Relaxed structures from a DFT study of these cases:
- the reaction [C5H5N]* + Mo(CO)6 → [C5H5N]Mo(CO)5* + CO at a full inhibitor layer of pyridine (bound by pyridine → pyridine*; 0.9 per nm²) on amorphous Al2O3 with 7.2 OH per nm²
- the reaction Mo(CO)6 → Mo(CO)5* + CO at a full inhibitor layer of pyridine (bound by pyridine → pyridine*; 0.9 per nm²) on amorphous Al2O3 with 7.2 OH per nm²
- Mo(CO)6 adsorbed on a full inhibitor layer of pyridine (bound by pyridine → pyridine*; 0.9 per nm²) on amorphous Al2O3 with 7.2 OH per nm²

They can include metastable forms and reference structures, such as a clean host or a free molecule. Learned potentials proposed many of the starting structures, and made any amorphous part.

A slab (Al36C11H19MoNO67), relaxed in r2SCAN+rVV10 with the first 52 atoms held:
135
Lattice="10.3634 0 0 -0.0736 10.699 0 0 0 30" pbc="T T F"
H 0.559 4.656 6
H 9.607 0.713 6.199
H 5.632 10.403 6.731
O 0.467 5.129 6.829
O 9.748 10.666 6.761
H 9.216 6.821 7.071
O 5.081 10.394 7.52
H 5.85 3.325 7.611
H 1.074 0.032 7.696
O 8.667 6.339 7.703
O 9.895 2.857 7.856
O 7.309 9.059 7.923
O 7.394 1.112 8.008
O 5.21 2.731 8.013
O 2.407 3.369 8.13
Al 9.449 4.684 8.081
Al 1.776 5.05 8.104
O 2.843 6.349 8.106
Al 8.641 10.293 8.097
O 1.708 0.529 8.281
Al 1.059 2.227 8.485
Al 5.694 1.061 8.626
O 7.882 4.029 8.639
O 9.609 8.793 8.656
Al 8.473 2.212 8.85
Al 5.698 9.097 8.78
Al 8.071 7.672 8.858
O 3.776 9.044 9.201
Al 3.864 3.176 9.336
O 0.419 4.942 9.326
O 9.387 0.712 9.424
Al 3.141 7.388 9.432
O 4.031 1.361 9.509
O 6.329 7.542 9.528
Al 2.936 10.63 9.5
O 5.972 10.427 9.972
Al 6.879 4.149 10.114
O 0.801 2.328 10.245
O 5.134 4.168 10.174
Al 10.305 8.272 10.16
O 1.593 7.613 10.329
O 9.011 7.104 10.36
O 7.605 2.534 10.503
O 2.728 4.054 10.619
Al 0.226 0.58 10.739
O 4.096 6.629 10.674
Al 0.954 4.024 10.781
O 1.936 10.629 10.955
O 7.274 5.504 11.122
Al 5.875 6.843 11.183
O 9.971 9.604 11.252
Al 4.009 4.947 11.604
Al 5.901 10.12 11.643
Al 8.884 5.944 11.715
O 10.039 4.546 11.947
Al 8.033 1.82 12.085
Al 1.996 7.265 12.082
O 9.754 1.321 12.217
O 6.383 8.444 12.198
O 4.4 10.535 12.502
O 6.891 0.569 12.578
O 2.476 5.642 12.568
O 5.237 5.969 12.61
O 0.274 7.431 12.661
Al 2.566 10.392 12.68
O 4.527 3.558 12.763
Al 10.106 9.129 12.9
O 2.756 8.528 13.058
O 7.684 3.119 13.209
O 2.319 1.435 13.317
O 8.604 5.964 13.524
O 0.904 10.223 13.523
Al 0.432 1.205 13.705
Al 3.506 2.59 13.836
Al 6.034 3.342 13.775
Al 9.58 4.381 13.808
Al 7.073 8.468 13.881
Al 5.371 0.23 14.037
O 8.822 8.671 13.984
O 0.255 2.922 14.338
Al 2.26 5.339 14.31
Al 5.142 6.123 14.308
Al 9.961 7.016 14.433
O 5.089 1.907 14.506
O 0.54 5.486 14.528
H 1.182 3.265 14.649
O 2.624 3.725 14.817
O 6.636 9.976 14.778
O 9.473 0.888 14.947
O 6.015 4.696 14.907
O 3.499 6.548 14.866
O 6.468 7.149 14.854
Al 2.869 8.318 14.929
O 3.925 9.955 14.912
O 1.007 8.037 15.156
O 8.626 4.15 15.387
Al 7.572 5.643 15.406
Al 8.099 10.593 15.606
Al 9.147 2.497 15.809
O 8.95 6.796 15.942
H 3.939 10.053 15.877
H 0.778 8.446 15.998
O 7.664 1.496 16.34
O 1.974 0.911 16.429
H 8.703 7.641 16.371
O 3.083 8.55 16.701
H 6.905 1.792 16.844
O 8.555 9.4 16.795
H 5.295 6.87 17.007
H 0.197 3.521 17.247
O 10.076 2.692 17.275
H 2.79 7.823 17.251
C 2.191 1.52 17.367
N 6.949 5.665 17.352
O 2.184 5.38 17.733
H 8.806 9.696 17.67
C 5.859 6.332 17.761
O 5.701 2.739 17.921
H 8.558 4.489 17.886
C 2.375 4.357 18.208
C 4.634 2.666 18.338
C 7.693 5.023 18.264
Mo 2.767 2.541 19.087
C 5.473 6.37 19.09
H 4.591 6.933 19.369
C 7.372 5.018 19.611
C 3.236 0.729 19.932
C 0.843 2.427 19.871
C 6.241 5.702 20.034
H 8 4.475 20.304
O 10.183 2.376 20.37
O 3.449 10.426 20.399
C 3.385 3.504 20.772
H 5.962 5.717 21.08
O 3.75 4.041 21.716

A slab (Al36C11H19MoNO67), relaxed in r2SCAN+rVV10 with the first 52 atoms held:
135
Lattice="10.3634 0 0 -0.0736 10.699 0 0 0 30" pbc="T T F"
H 0.559 4.656 6
H 9.607 0.713 6.199
H 5.632 10.403 6.731
O 0.467 5.129 6.829
O 9.748 10.666 6.761
H 9.216 6.821 7.071
O 5.081 10.394 7.52
H 5.85 3.325 7.611
H 1.074 0.032 7.696
O 8.667 6.339 7.703
O 9.895 2.857 7.856
O 7.309 9.059 7.923
O 7.394 1.112 8.008
O 5.21 2.731 8.013
O 2.407 3.369 8.13
Al 9.449 4.684 8.081
Al 1.776 5.05 8.104
O 2.843 6.349 8.106
Al 8.641 10.293 8.097
O 1.708 0.529 8.281
Al 1.059 2.227 8.485
Al 5.694 1.061 8.626
O 7.882 4.029 8.639
O 9.609 8.793 8.656
Al 8.473 2.212 8.85
Al 5.698 9.097 8.78
Al 8.071 7.672 8.858
O 3.776 9.044 9.201
Al 3.864 3.176 9.336
O 0.419 4.942 9.326
O 9.387 0.712 9.424
Al 3.141 7.388 9.432
O 4.031 1.361 9.509
O 6.329 7.542 9.528
Al 2.936 10.63 9.5
O 5.972 10.427 9.972
Al 6.879 4.149 10.114
O 0.801 2.328 10.245
O 5.134 4.168 10.174
Al 10.305 8.272 10.16
O 1.593 7.613 10.329
O 9.011 7.104 10.36
O 7.605 2.534 10.503
O 2.728 4.054 10.619
Al 0.226 0.58 10.739
O 4.096 6.629 10.674
Al 0.954 4.024 10.781
O 1.936 10.629 10.955
O 7.274 5.504 11.122
Al 5.875 6.843 11.183
O 9.971 9.604 11.252
Al 4.009 4.947 11.604
Al 5.897 10.121 11.642
Al 8.885 5.943 11.719
O 10.042 4.545 11.949
Al 8.036 1.822 12.086
Al 1.996 7.266 12.081
O 9.755 1.319 12.221
O 6.382 8.449 12.2
O 4.395 10.54 12.498
O 6.88 0.579 12.575
O 2.479 5.644 12.565
O 5.236 5.97 12.614
O 0.275 7.428 12.66
Al 2.56 10.391 12.675
O 4.534 3.55 12.755
Al 10.103 9.126 12.898
O 2.754 8.53 13.058
O 7.694 3.126 13.206
O 2.324 1.426 13.323
O 8.605 5.956 13.53
O 0.898 10.22 13.517
Al 0.426 1.199 13.718
Al 3.512 2.586 13.83
Al 6.042 3.35 13.76
Al 9.582 4.374 13.813
Al 7.077 8.476 13.883
Al 5.376 0.234 14.024
O 8.825 8.661 13.981
O 0.258 2.916 14.348
Al 2.261 5.336 14.305
Al 5.146 6.123 14.317
Al 9.966 7.017 14.435
O 5.102 1.912 14.513
O 0.542 5.486 14.527
H 1.193 3.26 14.65
O 2.62 3.719 14.797
O 6.641 9.988 14.772
O 6.03 4.694 14.9
O 3.498 6.545 14.87
O 6.472 7.154 14.853
Al 2.873 8.314 14.928
O 3.96 9.932 14.914
O 9.452 0.894 14.952
O 1.015 8.038 15.162
O 8.636 4.148 15.403
Al 7.587 5.645 15.406
Al 8.079 10.618 15.626
Al 9.179 2.503 15.829
O 8.955 6.804 15.944
H 4.048 9.963 15.879
H 0.786 8.433 16.012
O 1.694 0.611 16.231
O 7.64 1.531 16.364
H 8.709 7.657 16.361
H 6.76 1.856 16.56
O 3.098 8.551 16.708
O 8.57 9.413 16.789
H 5.768 7.368 17.053
C 2.201 0.91 17.204
H 2.923 7.78 17.249
O 10.1 2.62 17.301
N 6.916 5.673 17.343
H 0.174 3.468 17.405
O 4.046 4.184 17.511
H 8.45 9.609 17.719
H 8.047 4.012 17.832
C 6.067 6.618 17.777
O 5.674 10.452 17.894
C 3.766 3.191 17.996
C 4.857 0.396 18.225
C 7.329 4.733 18.207
Mo 3.239 1.417 18.914
C 5.59 6.643 19.077
H 4.903 7.426 19.372
C 6.89 4.689 19.519
C 1.565 2.311 19.742
C 2.61 10.331 19.751
C 5.999 5.658 19.963
H 7.252 3.909 20.175
O 2.33 9.313 20.187
O 0.672 2.785 20.269
C 4.326 1.977 20.55
H 5.636 5.645 20.984
O 4.953 2.312 21.448

A slab (Al36C11H19MoNO67), relaxed in r2SCAN+rVV10 with the first 52 atoms held:
135
Lattice="10.3634 0 0 -0.0736 10.699 0 0 0 30" pbc="T T F"
H 0.559 4.656 6
H 9.607 0.713 6.199
H 5.632 10.403 6.731
O 0.467 5.129 6.829
O 9.748 10.666 6.761
H 9.216 6.821 7.071
O 5.081 10.394 7.52
H 5.85 3.325 7.611
H 1.074 0.032 7.696
O 8.667 6.339 7.703
O 9.895 2.857 7.856
O 7.309 9.059 7.923
O 7.394 1.112 8.008
O 5.21 2.731 8.013
O 2.407 3.369 8.13
Al 9.449 4.684 8.081
Al 1.776 5.05 8.104
O 2.843 6.349 8.106
Al 8.641 10.293 8.097
O 1.708 0.529 8.281
Al 1.059 2.227 8.485
Al 5.694 1.061 8.626
O 7.882 4.029 8.639
O 9.609 8.793 8.656
Al 8.473 2.212 8.85
Al 5.698 9.097 8.78
Al 8.071 7.672 8.858
O 3.776 9.044 9.201
Al 3.864 3.176 9.336
O 0.419 4.942 9.326
O 9.387 0.712 9.424
Al 3.141 7.388 9.432
O 4.031 1.361 9.509
O 6.329 7.542 9.528
Al 2.936 10.63 9.5
O 5.972 10.427 9.972
Al 6.879 4.149 10.114
O 0.801 2.328 10.245
O 5.134 4.168 10.174
Al 10.305 8.272 10.16
O 1.593 7.613 10.329
O 9.011 7.104 10.36
O 7.605 2.534 10.503
O 2.728 4.054 10.619
Al 0.226 0.58 10.739
O 4.096 6.629 10.674
Al 0.954 4.024 10.781
O 1.936 10.629 10.955
O 7.274 5.504 11.122
Al 5.875 6.843 11.183
O 9.971 9.604 11.252
Al 4.009 4.947 11.604
Al 5.898 10.12 11.643
Al 8.883 5.944 11.716
O 10.041 4.547 11.948
Al 8.031 1.82 12.086
Al 1.998 7.266 12.081
O 9.753 1.32 12.218
O 6.382 8.445 12.199
O 4.399 10.536 12.504
O 6.889 0.567 12.579
O 2.477 5.643 12.567
O 5.238 5.97 12.609
O 0.278 7.432 12.662
Al 2.565 10.392 12.679
O 4.526 3.559 12.764
Al 10.106 9.129 12.899
O 2.758 8.529 13.057
O 7.681 3.116 13.21
O 2.317 1.434 13.317
O 8.606 5.963 13.525
O 0.903 10.222 13.523
Al 0.43 1.204 13.705
Al 3.505 2.589 13.835
Al 6.033 3.339 13.777
Al 9.587 4.385 13.809
Al 7.077 8.472 13.881
Al 5.374 0.231 14.037
O 8.825 8.663 13.98
O 0.256 2.921 14.338
Al 2.263 5.341 14.309
Al 5.147 6.122 14.308
Al 9.963 7.02 14.433
O 5.086 1.907 14.504
O 0.542 5.488 14.53
H 1.188 3.264 14.647
O 2.619 3.723 14.813
O 6.642 9.979 14.782
O 9.471 0.888 14.95
O 6.019 4.696 14.906
O 3.504 6.547 14.864
O 6.472 7.15 14.853
Al 2.876 8.316 14.926
O 3.933 9.949 14.916
O 1.016 8.035 15.156
O 8.633 4.154 15.386
Al 7.578 5.643 15.404
Al 8.092 10.607 15.62
Al 9.158 2.503 15.805
O 8.953 6.8 15.945
H 3.961 10.035 15.882
H 0.813 8.392 16.028
O 7.664 1.518 16.34
H 8.699 7.645 16.369
O 1.989 0.896 16.45
O 3.085 8.537 16.704
O 8.519 9.409 16.813
H 6.969 1.768 16.95
H 5.404 7.012 17.008
H 0.2 3.537 17.246
H 2.862 7.773 17.237
O 10.091 2.701 17.27
N 6.937 5.659 17.349
C 2.201 1.467 17.412
H 8.895 9.699 17.645
O 2.417 5.288 17.737
C 5.9 6.407 17.758
H 8.434 4.339 17.885
C 2.536 4.266 18.234
O 5.797 2.277 18.329
C 7.602 4.927 18.256
C 4.682 2.354 18.596
C 5.488 6.438 19.08
Mo 2.751 2.444 19.167
H 4.65 7.065 19.357
C 7.248 4.908 19.595
C 0.789 2.511 19.86
C 6.17 5.674 20.017
C 2.977 0.613 20.065
O 10.119 2.55 20.337
H 7.812 4.292 20.282
O 3.047 10.29 20.554
C 3.353 3.388 20.867
H 5.868 5.678 21.057
O 3.712 3.926 21.812

A slab (Al36C11H19MoNO67), relaxed in r2SCAN+rVV10 with the first 52 atoms held:
135
Lattice="10.3634 0 0 -0.0736 10.699 0 0 0 30" pbc="T T F"
H 0.559 4.656 6
H 9.607 0.713 6.199
H 5.632 10.403 6.731
O 0.467 5.129 6.829
O 9.748 10.666 6.761
H 9.216 6.821 7.071
O 5.081 10.394 7.52
H 5.85 3.325 7.611
H 1.074 0.032 7.696
O 8.667 6.339 7.703
O 9.895 2.857 7.856
O 7.309 9.059 7.923
O 7.394 1.112 8.008
O 5.21 2.731 8.013
O 2.407 3.369 8.13
Al 9.449 4.684 8.081
Al 1.776 5.05 8.104
O 2.843 6.349 8.106
Al 8.641 10.293 8.097
O 1.708 0.529 8.281
Al 1.059 2.227 8.485
Al 5.694 1.061 8.626
O 7.882 4.029 8.639
O 9.609 8.793 8.656
Al 8.473 2.212 8.85
Al 5.698 9.097 8.78
Al 8.071 7.672 8.858
O 3.776 9.044 9.201
Al 3.864 3.176 9.336
O 0.419 4.942 9.326
O 9.387 0.712 9.424
Al 3.141 7.388 9.432
O 4.031 1.361 9.509
O 6.329 7.542 9.528
Al 2.936 10.63 9.5
O 5.972 10.427 9.972
Al 6.879 4.149 10.114
O 0.801 2.328 10.245
O 5.134 4.168 10.174
Al 10.305 8.272 10.16
O 1.593 7.613 10.329
O 9.011 7.104 10.36
O 7.605 2.534 10.503
O 2.728 4.054 10.619
Al 0.226 0.58 10.739
O 4.096 6.629 10.674
Al 0.954 4.024 10.781
O 1.936 10.629 10.955
O 7.274 5.504 11.122
Al 5.875 6.843 11.183
O 9.971 9.604 11.252
Al 4.009 4.947 11.604
Al 5.908 10.119 11.639
Al 8.885 5.943 11.72
O 10.038 4.541 11.95
Al 8.039 1.821 12.081
Al 1.993 7.262 12.078
O 9.755 1.312 12.228
O 6.382 8.443 12.194
O 4.398 10.537 12.474
O 6.895 0.577 12.563
O 2.465 5.638 12.558
O 5.236 5.968 12.611
O 0.273 7.424 12.664
Al 2.568 10.384 12.691
O 4.519 3.562 12.761
Al 10.097 9.121 12.897
O 2.757 8.519 13.053
O 7.711 3.119 13.221
O 2.311 1.425 13.337
O 8.599 5.949 13.531
O 0.898 10.207 13.529
Al 0.425 1.184 13.717
Al 3.503 2.589 13.84
Al 6.04 3.345 13.751
Al 9.563 4.37 13.811
Al 7.066 8.468 13.878
Al 5.341 0.236 14.019
O 8.815 8.647 13.972
Al 2.249 5.336 14.296
Al 5.142 6.116 14.313
O 0.229 2.899 14.353
Al 9.953 7.015 14.438
O 5.106 1.918 14.479
O 0.527 5.478 14.535
H 1.177 3.251 14.656
O 6.604 9.982 14.749
O 2.581 3.714 14.794
O 6.03 4.686 14.892
O 3.492 6.533 14.858
O 6.468 7.146 14.851
Al 2.875 8.315 14.923
O 3.854 10.024 14.86
O 9.472 0.842 15
O 1.019 8.018 15.177
O 8.64 4.144 15.429
Al 7.572 5.639 15.428
Al 8.026 10.607 15.634
Al 9.168 2.481 15.783
H 3.822 10.164 15.822
O 8.941 6.803 15.956
H 0.813 8.355 16.059
O 7.633 1.542 16.346
H 8.645 7.657 16.346
H 6.774 1.859 16.635
O 3.182 8.595 16.658
O 8.287 9.355 16.805
H 5.666 7.312 17.032
O 3.796 1.441 17.169
O 10.19 2.645 17.217
H 0.064 3.58 17.315
N 6.836 5.63 17.333
H 2.812 7.991 17.299
H 8.775 9.513 17.612
C 2.772 1.53 17.684
C 0.761 5.415 17.653
C 5.909 6.518 17.729
H 7.959 3.973 17.837
O 1.397 6.327 17.828
O 0.574 9.216 18.082
C 7.185 4.649 18.181
C 0.647 10.361 18.225
Mo 1.055 1.57 18.786
C 5.283 6.433 18.961
H 4.54 7.174 19.227
C 6.603 4.498 19.427
C 1.744 3.279 19.685
C 5.622 5.399 19.822
C 9.715 1.585 19.933
H 6.916 3.684 20.067
C 2.055 0.683 20.219
O 2.25 4.111 20.293
O 8.771 1.585 20.582
H 5.135 5.299 20.783
O 2.646 0.156 21.059

A slab (Al36C10H19MoNO66), relaxed in r2SCAN+rVV10 with the first 52 atoms held:
133
Lattice="10.3634 0 0 -0.0736 10.699 0 0 0 30" pbc="T T F"
H 0.559 4.656 6
H 9.607 0.713 6.199
H 5.632 10.403 6.731
O 0.467 5.129 6.829
O 9.748 10.666 6.761
H 9.216 6.821 7.071
O 5.081 10.394 7.52
H 5.85 3.325 7.611
H 1.074 0.032 7.696
O 8.667 6.339 7.703
O 9.895 2.857 7.856
O 7.309 9.059 7.923
O 7.394 1.112 8.008
O 5.21 2.731 8.013
O 2.407 3.369 8.13
Al 9.449 4.684 8.081
Al 1.776 5.05 8.104
O 2.843 6.349 8.106
Al 8.641 10.293 8.097
O 1.708 0.529 8.281
Al 1.059 2.227 8.485
Al 5.694 1.061 8.626
O 7.882 4.029 8.639
O 9.609 8.793 8.656
Al 8.473 2.212 8.85
Al 5.698 9.097 8.78
Al 8.071 7.672 8.858
O 3.776 9.044 9.201
Al 3.864 3.176 9.336
O 0.419 4.942 9.326
O 9.387 0.712 9.424
Al 3.141 7.388 9.432
O 4.031 1.361 9.509
O 6.329 7.542 9.528
Al 2.936 10.63 9.5
O 5.972 10.427 9.972
Al 6.879 4.149 10.114
O 0.801 2.328 10.245
O 5.134 4.168 10.174
Al 10.305 8.272 10.16
O 1.593 7.613 10.329
O 9.011 7.104 10.36
O 7.605 2.534 10.503
O 2.728 4.054 10.619
Al 0.226 0.58 10.739
O 4.096 6.629 10.674
Al 0.954 4.024 10.781
O 1.936 10.629 10.955
O 7.274 5.504 11.122
Al 5.875 6.843 11.183
O 9.971 9.604 11.252
Al 4.009 4.947 11.604
Al 5.907 10.12 11.642
Al 8.884 5.945 11.717
O 10.035 4.542 11.944
Al 8.04 1.818 12.079
Al 1.995 7.262 12.08
O 9.756 1.309 12.229
O 6.382 8.444 12.196
O 4.401 10.533 12.489
O 6.901 0.571 12.565
O 2.467 5.637 12.56
O 5.235 5.968 12.611
O 0.276 7.424 12.664
Al 2.568 10.379 12.689
O 4.522 3.559 12.759
Al 10.099 9.12 12.896
O 2.759 8.518 13.058
O 7.712 3.116 13.219
O 2.318 1.418 13.34
O 8.598 5.952 13.525
O 0.9 10.205 13.527
Al 0.432 1.184 13.714
Al 6.042 3.345 13.75
Al 3.508 2.586 13.838
Al 9.562 4.373 13.8
Al 7.07 8.473 13.879
Al 5.345 0.229 14.034
O 8.817 8.652 13.97
O 0.231 2.903 14.335
Al 2.246 5.335 14.3
Al 5.142 6.117 14.313
Al 9.954 7.012 14.439
O 5.11 1.915 14.48
O 0.525 5.474 14.53
H 1.182 3.253 14.638
O 2.58 3.709 14.787
O 6.466 7.151 14.848
O 6.619 9.989 14.766
O 6.031 4.687 14.89
O 3.493 6.53 14.86
Al 2.874 8.308 14.931
O 3.872 9.999 14.889
O 9.497 0.847 15.015
O 1.016 8.015 15.176
O 8.637 4.147 15.417
Al 7.572 5.642 15.424
Al 8.052 10.606 15.644
Al 9.182 2.494 15.773
O 8.936 6.803 15.948
H 3.855 10.139 15.851
H 0.826 8.326 16.07
H 8.646 7.657 16.341
O 7.666 1.546 16.367
H 6.805 1.86 16.649
O 3.141 8.565 16.679
O 8.327 9.358 16.814
H 5.827 7.43 17.064
O 3.887 1.422 17.173
O 10.241 2.761 17.175
H 0.114 3.694 17.16
N 6.84 5.646 17.329
H 2.844 7.896 17.296
H 8.917 9.485 17.557
C 2.863 1.603 17.665
H 7.811 3.888 17.795
C 6.007 6.613 17.751
C 7.108 4.626 18.159
O 0.562 9.418 18.217
C 0.692 10.558 18.347
Mo 1.168 1.792 18.777
C 5.397 6.572 18.994
H 4.73 7.374 19.281
C 1.844 3.628 19.4
C 6.536 4.515 19.414
O 2.323 4.585 19.812
C 5.654 5.5 19.836
C 9.892 1.9 20.011
H 6.784 3.668 20.04
C 2.218 1.05 20.254
O 8.998 1.938 20.726
H 5.177 5.435 20.806
O 2.844 0.615 21.122

A slab (Al36C5H19NO61), relaxed in r2SCAN+rVV10 with the first 52 atoms held:
122
Lattice="10.3634 0 0 -0.0736 10.699 0 0 0 30" pbc="T T F"
H 0.559 4.656 6
H 9.607 0.713 6.199
H 5.632 10.403 6.731
O 0.467 5.129 6.829
O 9.748 10.666 6.761
H 9.216 6.821 7.071
O 5.081 10.394 7.52
H 5.85 3.325 7.611
H 1.074 0.032 7.696
O 8.667 6.339 7.703
O 9.895 2.857 7.856
O 7.309 9.059 7.923
O 7.394 1.112 8.008
O 5.21 2.731 8.013
O 2.407 3.369 8.13
Al 9.449 4.684 8.081
Al 1.776 5.05 8.104
O 2.843 6.349 8.106
Al 8.641 10.293 8.097
O 1.708 0.529 8.281
Al 1.059 2.227 8.485
Al 5.694 1.061 8.626
O 7.882 4.029 8.639
O 9.609 8.793 8.656
Al 8.473 2.212 8.85
Al 5.698 9.097 8.78
Al 8.071 7.672 8.858
O 3.776 9.044 9.201
Al 3.864 3.176 9.336
O 0.419 4.942 9.326
O 9.387 0.712 9.424
Al 3.141 7.388 9.432
O 4.031 1.361 9.509
O 6.329 7.542 9.528
Al 2.936 10.63 9.5
O 5.972 10.427 9.972
Al 6.879 4.149 10.114
O 0.801 2.328 10.245
O 5.134 4.168 10.174
Al 10.305 8.272 10.16
O 1.593 7.613 10.329
O 9.011 7.104 10.36
O 7.605 2.534 10.503
O 2.728 4.054 10.619
Al 0.226 0.58 10.739
O 4.096 6.629 10.674
Al 0.954 4.024 10.781
O 1.936 10.629 10.955
O 7.274 5.504 11.122
Al 5.875 6.843 11.183
O 9.971 9.604 11.252
Al 4.009 4.947 11.604
Al 5.907 10.119 11.643
Al 8.884 5.941 11.72
O 10.041 4.545 11.949
Al 8.037 1.822 12.082
Al 1.991 7.265 12.082
O 9.757 1.32 12.221
O 6.382 8.441 12.198
O 4.4 10.531 12.497
O 6.897 0.571 12.572
O 2.477 5.645 12.564
O 5.237 5.966 12.612
O 4.535 3.547 12.749
O 0.267 7.433 12.661
Al 2.564 10.389 12.683
Al 10.098 9.132 12.9
O 2.754 8.527 13.058
O 7.695 3.125 13.202
O 2.328 1.425 13.335
O 8.601 5.953 13.533
O 0.9 10.222 13.522
Al 0.431 1.206 13.709
Al 3.514 2.592 13.834
Al 6.043 3.349 13.751
Al 9.59 4.372 13.818
Al 7.066 8.465 13.884
Al 5.353 0.23 14.032
O 8.814 8.68 13.986
O 0.266 2.917 14.346
Al 2.261 5.338 14.307
Al 5.144 6.119 14.312
Al 9.964 7.014 14.434
O 5.108 1.913 14.506
O 0.542 5.49 14.518
H 1.191 3.263 14.665
O 2.633 3.729 14.795
O 6.613 9.975 14.766
O 6.027 4.69 14.898
O 3.499 6.55 14.866
O 6.468 7.146 14.86
Al 2.865 8.318 14.927
O 3.885 9.988 14.91
O 9.49 0.879 14.974
O 1.005 8.041 15.157
O 8.643 4.137 15.403
Al 7.59 5.634 15.397
Al 8.075 10.61 15.588
Al 9.175 2.495 15.842
O 8.951 6.804 15.937
H 3.888 10.094 15.875
H 0.764 8.455 15.994
O 7.598 1.519 16.303
H 6.705 1.853 16.404
H 8.691 7.649 16.358
O 3.091 8.558 16.694
O 8.536 9.424 16.785
H 5.355 6.855 17.042
O 10.064 2.637 17.315
N 6.989 5.617 17.345
H 2.777 7.853 17.26
H 0.25 1.922 17.632
H 8.501 9.661 17.712
H 8.614 4.434 17.846
C 5.911 6.287 17.779
C 7.734 4.937 18.232
C 5.529 6.287 19.109
H 4.655 6.851 19.409
C 7.404 4.883 19.576
C 6.283 5.567 20.024
H 8.03 4.313 20.249
H 6.004 5.543 21.071

A slab (Al36C11H19MoNO67), relaxed in r2SCAN+rVV10 with the first 52 atoms held:
135
Lattice="10.3634 0 0 -0.0736 10.699 0 0 0 30" pbc="T T F"
H 0.559 4.656 6
H 9.607 0.713 6.199
H 5.632 10.403 6.731
O 0.467 5.129 6.829
O 9.748 10.666 6.761
H 9.216 6.821 7.071
O 5.081 10.394 7.52
H 5.85 3.325 7.611
H 1.074 0.032 7.696
O 8.667 6.339 7.703
O 9.895 2.857 7.856
O 7.309 9.059 7.923
O 7.394 1.112 8.008
O 5.21 2.731 8.013
O 2.407 3.369 8.13
Al 9.449 4.684 8.081
Al 1.776 5.05 8.104
O 2.843 6.349 8.106
Al 8.641 10.293 8.097
O 1.708 0.529 8.281
Al 1.059 2.227 8.485
Al 5.694 1.061 8.626
O 7.882 4.029 8.639
O 9.609 8.793 8.656
Al 8.473 2.212 8.85
Al 5.698 9.097 8.78
Al 8.071 7.672 8.858
O 3.776 9.044 9.201
Al 3.864 3.176 9.336
O 0.419 4.942 9.326
O 9.387 0.712 9.424
Al 3.141 7.388 9.432
O 4.031 1.361 9.509
O 6.329 7.542 9.528
Al 2.936 10.63 9.5
O 5.972 10.427 9.972
Al 6.879 4.149 10.114
O 0.801 2.328 10.245
O 5.134 4.168 10.174
Al 10.305 8.272 10.16
O 1.593 7.613 10.329
O 9.011 7.104 10.36
O 7.605 2.534 10.503
O 2.728 4.054 10.619
Al 0.226 0.58 10.739
O 4.096 6.629 10.674
Al 0.954 4.024 10.781
O 1.936 10.629 10.955
O 7.274 5.504 11.122
Al 5.875 6.843 11.183
O 9.971 9.604 11.252
Al 4.009 4.947 11.604
Al 5.896 10.122 11.643
Al 8.894 5.936 11.702
O 10.053 4.545 11.953
Al 8.025 1.814 12.082
Al 1.982 7.262 12.086
O 9.754 1.33 12.218
O 6.374 8.443 12.188
O 4.396 10.524 12.506
O 6.91 0.545 12.571
O 2.479 5.648 12.576
O 5.231 5.971 12.62
O 0.25 7.411 12.648
O 4.517 3.555 12.75
Al 2.556 10.389 12.691
Al 10.099 9.118 12.896
O 2.719 8.53 13.072
O 7.644 3.121 13.173
O 2.318 1.421 13.333
O 8.602 5.924 13.515
O 0.878 10.225 13.537
Al 0.414 1.212 13.715
Al 3.501 2.589 13.831
Al 6.016 3.331 13.752
Al 9.667 4.356 13.81
Al 7.058 8.493 13.866
O 8.81 8.63 13.964
Al 5.335 0.22 14.057
O 0.311 2.922 14.343
Al 2.267 5.354 14.324
Al 5.117 6.145 14.322
O 5.085 1.908 14.489
O 0.545 5.517 14.525
Al 9.941 7.027 14.454
H 1.241 3.256 14.675
O 2.65 3.745 14.801
O 6.481 7.141 14.809
O 6.619 9.979 14.78
O 6.035 4.705 14.89
O 3.482 6.585 14.886
O 3.87 9.975 14.911
O 9.445 0.921 14.957
Al 2.817 8.345 14.958
Al 7.627 5.619 15.109
O 0.935 8.059 15.174
O 8.641 4.124 15.341
Al 8.071 10.622 15.617
Al 9.151 2.511 15.883
O 8.849 6.726 15.937
H 0.635 8.641 15.885
H 3.831 10.168 15.863
O 7.615 1.506 16.364
H 8.585 7.571 16.356
O 2.958 8.64 16.718
O 8.608 9.383 16.721
H 6.763 1.709 16.754
H 4.723 5.106 17.213
O 10.106 2.704 17.297
H 2.431 8.089 17.298
O 5.044 0.491 17.385
O 1.697 5.499 17.443
H 8.848 9.636 17.614
H 6.842 3.884 17.793
C 5.507 5.579 17.789
H 10.268 1.993 17.915
H 4.47 7.461 17.928
C 6.679 4.907 18.112
C 0.785 5.468 18.107
C 5.344 6.887 18.216
C 5.251 10.506 18.276
C 7.651 5.574 18.845
N 6.254 7.522 18.976
H 8.596 5.105 19.081
C 7.393 6.867 19.266
O 8.677 10.642 19.568
C 7.621 10.209 19.737
H 8.114 7.407 19.868
Mo 5.729 9.529 19.963
O 2.667 8.602 20.109
C 3.77 8.905 20.079
C 5.322 0.506 20.905
O 5.046 1.483 21.448
C 6.178 8.725 21.816
O 6.416 8.353 22.869
